Relaxed point defects in In2HfS3 (P21/m)

Each is one defect in a periodic cell, named by the atoms that it adds and removes. Nearby atoms may have rearranged, and its site needn't be the most stable one. Unless it was free, the lattice is the bulk crystal's, which may come from another functional.

One In vacancy (Hf12In23S36), relaxed in r2SCAN+rVV10:
71
Lattice="-7.366 0 -8.8574 3.0908 0 -17.7696 -12.0021 -11.0253 17.7969" pbc="T T T"
In -7.265 -2.758 -21.786
In -5.544 -0.918 -19.316
S -2.89 -0.919 -17.768
Hf -9.737 -4.597 -16.199
In -6.099 -2.773 -16.165
Hf -0.795 -0.907 -16.178
S -10.802 -6.41 -14.807
S -7.667 -4.6 -14.799
S -1.891 -2.777 -14.835
S 1.179 -0.928 -14.698
In -4.295 -0.936 -13.779
In -8.811 -6.429 -12.901
In -8.853 -2.789 -12.885
S -5.473 -2.773 -11.882
S -2.375 -0.934 -11.808
In -7.115 -4.587 -10.479
In -7.057 -0.937 -10.495
Hf -3.437 -2.772 -10.437
S -13.342 -8.273 -8.915
S -4.433 -4.588 -8.914
S -1.377 -2.758 -8.851
S -4.43 -0.915 -8.942
S -10.288 -6.429 -8.824
Hf -11.29 -8.27 -7.322
In -7.644 -6.414 -7.281
Hf -11.282 -4.591 -7.314
In -7.658 -2.591 -7.281
Hf -2.378 -0.918 -7.349
S -3.42 -2.753 -5.97
S -12.334 -10.107 -5.945
S -9.236 -8.266 -5.9
S -12.331 -6.435 -5.942
S -9.212 -4.588 -5.914
S -0.324 -0.922 -5.927
In -5.857 -4.538 -4.892
In -5.962 -0.88 -4.861
In -10.412 -10.107 -3.976
In -10.398 -6.399 -4
S -7.018 -6.415 -2.997
S -15.954 -10.107 -2.878
S -12.857 -8.276 -2.873
S -3.944 -4.564 -2.908
S -7.054 -2.751 -2.925
S -3.946 -0.912 -2.901
In -8.602 -8.251 -1.611
Hf -4.983 -6.415 -1.552
In -8.66 -4.601 -1.594
Hf -13.866 -10.107 -1.46
Hf -4.992 -2.732 -1.518
S -14.892 -8.269 0.029
S -5.979 -4.599 -0.03
S -11.837 -10.107 0.111
S -11.835 -6.443 0.087
S -2.924 -2.745 0.06
Hf -12.797 -8.281 1.619
In -9.203 -6.597 1.603
S -13.888 -10.107 2.986
S -10.823 -8.26 3.099
In -7.507 -8.308 4.024
In -7.402 -4.649 3.993
In -11.871 -10.107 4.888
S -17.464 -10.107 5.906
S -14.377 -8.254 5.988
S -8.599 -6.437 5.96
S -5.489 -4.624 5.977
Hf -15.425 -10.107 7.343
In -10.18 -8.269 7.338
Hf -6.537 -6.455 7.367
S -13.376 -10.107 8.943
In -10.739 -10.107 10.504
In -8.931 -8.252 12.875
